Relaxed surfaces of InTaBe2N4 (I-42m)

Miller indices refer to the conventional cell with roughly a = 4.5 Å, c = 8.6 Å. A slab's termination, or an adsorbate's site, needn't be the most stable one. Unless it was free, the lattice is the bulk crystal's, which may come from another functional.

A (110) slab (8 Be, 4 In, 16 N and 4 Ta atoms), relaxed in r2SCAN+rVV10:
32
Lattice="5.3345 0 0 -1.4806 5.125 0 0 0 27.7247" pbc="T T F"
Be -0.482 2.275 7.56
N 3.576 3.047 7.616
N 0.699 1.479 8.071
Ta 2.152 2.555 8.83
In 3.843 4.83 8.818
N 1.679 4.288 9.373
N 2.908 1.774 10.513
Be 1.11 5.107 10.696
N -0.741 4.338 10.783
Be 4.269 2.66 11.041
In 1.768 2.589 12.154
Ta 5.146 0.038 12.275
N -0.239 1.985 12.313
N 1.792 4.697 12.323
Be 2.494 0.044 13.836
N -0.698 4.431 13.781
N 2.71 1.869 13.944
Be 4.421 2.606 13.889
N -0.135 2.135 15.402
Ta 1.739 2.6 15.45
N 1.688 4.548 15.411
In 5.176 0.027 15.571
Be 2.342 0.098 16.684
N 2.666 1.776 16.942
Be 4.518 2.545 17.029
N -0.499 4.336 17.212
N -0.248 1.726 18.351
In 1.916 2.267 18.907
Ta -1.256 5.117 18.895
N 2.626 4.041 19.654
N 1.649 0.485 20.109
Be 1.445 4.838 20.165

A (110) slab (8 Be, 4 In, 16 N and 4 Ta atoms), relaxed in r2SCAN+rVV10 with the first 16 atoms held:
32
Lattice="5.3345 0 0 -1.4806 5.125 0 0 0 26.2317" pbc="T T F"
N 2.916 1.819 10.656
Be 2.667 0 10.766
Be -0.74 2.562 10.766
N -0.492 4.381 10.876
Ta 0 0 12.369
N -0.092 1.937 12.369
In 1.927 2.562 12.369
N 1.968 4.675 12.369
N -0.492 4.381 13.862
Be 2.667 0 13.972
Be -0.74 2.562 13.972
N 2.916 1.819 14.082
In 0 0 15.575
N 0.041 2.113 15.575
Ta 1.927 2.562 15.575
N 1.835 4.5 15.575
N -0.109 4.094 7.621
N 3.007 1.75 7.743
Be 2.623 0.072 7.915
Be 4.513 2.585 7.915
In -1.382 5.051 9.041
Ta 1.936 2.556 9.105
N 0.064 2.015 9.26
N 1.936 4.504 9.26
Be 2.691 0.009 17.117
N 2.912 1.821 17.084
Be 4.592 2.538 17.117
N -0.481 4.373 17.337
N -0.035 1.794 18.56
N 2.121 4.661 18.56
In 1.949 2.546 18.841
Ta -1.429 5.086 18.855
